Relaxed crystal structures

NaBF4 (Cmcm), relaxed in PBE:
{"group": "Cmcm", "cell": {"a": 6.971, "b": 6.348, "c": 6.957}, "sites": [["Na", "4c", 0, 0.6558, 0.25], ["B", "4c", 0, 0.1619, 0.25], ["F", "8f", 0, 0.2933, 0.0854], ["F", "8g", 0.1647, 0.0326, 0.25]]}

NaBiF6 (R-3), relaxed in PBE:
{"group": "R-3", "cell": {"a": 5.876, "c": 15.197}, "sites": [["Na", "3a", 0, 0, 0], ["Bi", "3b", 0, 0, 0.5], ["F", "18f", 0.2739, 0.3595, 0.0895]]}

NaBF4 (P3121), relaxed in PBE:
{"group": "P3_121", "cell": {"a": 4.774, "c": 11.832}, "sites": [["Na", "3a", 0.4254, 0, "1/3"], ["B", "3b", 0.2494, 0, "5/6"], ["F", "6c", 0.5654, 0.5993, 0.4028], ["F", "6c", 0.216, 0.2778, 0.8231]]}

NaBF4 (I-4), relaxed in PBE:
{"group": "I-4", "cell": {"a": 5.735, "c": 8.141}, "sites": [["Na", "2a", 0, 0, 0], ["B", "2c", 0, 0.5, 0.25], ["F", "8g", 0.0787, 0.3145, 0.15]]}

NaBF4 (C2221), relaxed in PBE:
{"group": "C222_1", "cell": {"a": 7.934, "b": 8.068, "c": 8.167}, "sites": [["Na", "4b", 0, 0.214, 0.25], ["B", "4a", 0.2914, 0, 0], ["F", "8c", 0.1887, 0.047, 0.1337], ["F", "8c", 0.394, 0.1351, 0.9533]]}

NaB2F7 (P21), relaxed in PBE:
{"group": "P2_1", "cell": {"a": 5.254, "b": 9.028, "c": 7.272, "beta": 106.38}, "sites": [["Na", "2a", 0.1944, 0.241, 0.2262], ["B", "2a", 0.6001, 0.049, 0.9884], ["B", "2a", 0.2637, 0.9788, 0.6151], ["F", "2a", 0.4406, 0.0834, 0.7739], ["F", "2a", 0.4208, 0.0664, 0.0928], ["F", "2a", 0.7978, 0.1542, 1.0274], ["F", "2a", 0.6921, 0.9061, 0.9889], ["F", "2a", 0.0668, 0.9259, 0.6888], ["F", "2a", 0.4312, 0.8699, 0.5847], ["F", "2a", 0.172, 0.0729, 0.4616]]}

NaB2F7 (C2), relaxed in PBE:
{"group": "C2", "cell": {"a": 8.177, "b": 8.954, "c": 5.331, "beta": 115.42}, "sites": [["Na", "2b", 0, 0.807, 0.5], ["B", "4c", 0.1888, 0.0055, 0.108], ["F", "2a", 0, 0.0883, 0], ["F", "4c", 0.3116, 0.1144, 0.2511], ["F", "4c", 0.1786, 0.8905, 0.2733], ["F", "4c", 0.2015, 0.9575, 0.8717]]}

NaB2F7 (Pnn2), relaxed in PBE:
{"group": "Pnn2", "cell": {"a": 7.672, "b": 5.412, "c": 8.88}, "sites": [["Na", "2b", 0, 0.5, 0.81], ["B", "4c", 0.1817, 0.9858, 0.0053], ["F", "2a", 0, 0, 0.089], ["F", "4c", 0.3001, 0.0437, 0.1157], ["F", "4c", 0.172, 0.1586, 0.8913], ["F", "4c", 0.1938, 0.7462, 0.954]]}

Na2B2F7(BF4) (C2), relaxed in PBE:
{"group": "C2", "cell": {"a": 7.318, "b": 9.045, "c": 9.444, "beta": 100.32}, "sites": [["Na", "4c", 0.1981, 0.808, 0.2649], ["B", "4c", 0.8322, 0.004, 0.0541], ["B", "2b", 0, 0.5594, 0.5], ["F", "2a", 0, 0.0834, 0], ["F", "4c", 0.7516, 0.1161, 0.1193], ["F", "4c", 0.9127, 0.8962, 0.1491], ["F", "4c", 0.723, 0.9487, 0.9323], ["F", "4c", 0.0956, 0.6496, 0.4153], ["F", "4c", 0.8709, 0.4686, 0.4099]]}
